Relaxed structures: Ca2LaAgF8

In Ca2LaAgF8, every Ca atom was replaced by Mg, Sr or Ba. Each began in the structure of Ca2LaAgF8, and the atoms and the lattice relaxed within its symmetry.

Ca2LaAgF8 (I4/mmm), relaxed in r2SCAN+D4:
{"group": "I4/mmm", "cell": {"a": 5.554, "c": 11.294}, "sites": [["Ag", "2a", 0, 0, 0], ["Ca", "4d", 0, 0.5, 0.25], ["F", "16m", 0.2423, 0.2423, 0.368], ["La", "2b", 0, 0, 0.5]]}

Mg2LaAgF8 (I4/mmm), unstable to distortion according to a learned potential, relaxed in PBEsol:
{"group": "I4/mmm", "cell": {"a": 5.208, "c": 11.16}, "sites": [["Ag", "2a", 0, 0, 0], ["F", "16m", 0.2455, 0.2455, 0.359], ["La", "2b", 0, 0, 0.5], ["Mg", "4d", 0, 0.5, 0.25]]}

Sr2LaAgF8 (I4/mmm), relaxed in PBEsol:
{"group": "I4/mmm", "cell": {"a": 5.763, "c": 11.435}, "sites": [["Ag", "2a", 0, 0, 0], ["F", "16m", 0.2385, 0.2385, 0.3747], ["La", "2b", 0, 0, 0.5], ["Sr", "4d", 0, 0.5, 0.25]]}

Ba2LaAgF8 (I4/mmm), relaxed in PBEsol:
{"group": "I4/mmm", "cell": {"a": 5.975, "c": 11.809}, "sites": [["Ag", "2a", 0, 0, 0], ["Ba", "4d", 0, 0.5, 0.25], ["F", "16m", 0.2348, 0.2348, 0.3817], ["La", "2b", 0, 0, 0.5]]}

Ba2LaAgF8 (I4/mmm), relaxed in r2SCAN+D4:
{"group": "I4/mmm", "cell": {"a": 5.998, "c": 11.899}, "sites": [["Ag", "2a", 0, 0, 0], ["Ba", "4d", 0, 0.5, 0.25], ["F", "16m", 0.2355, 0.2355, 0.3821], ["La", "2b", 0, 0, 0.5]]}

Sr2LaAgF8 (I4/mmm), held on the lattice of Ca2LaAgF8, relaxed in r2SCAN:
{"group": "I4/mmm", "cell": {"a": 5.569, "c": 11.313}, "sites": [["Ag", "2a", 0, 0, 0], ["F", "16m", 0.2433, 0.2433, 0.3746], ["La", "2b", 0, 0, 0.5], ["Sr", "4d", 0, 0.5, 0.25]]}

Sr2LaAgF8 (I4/mmm), held on the lattice of Ca2LaAgF8, relaxed in PBEsol:
{"group": "I4/mmm", "cell": {"a": 5.547, "c": 11.247}, "sites": [["Ag", "2a", 0, 0, 0], ["F", "16m", 0.2427, 0.2427, 0.3746], ["La", "2b", 0, 0, 0.5], ["Sr", "4d", 0, 0.5, 0.25]]}
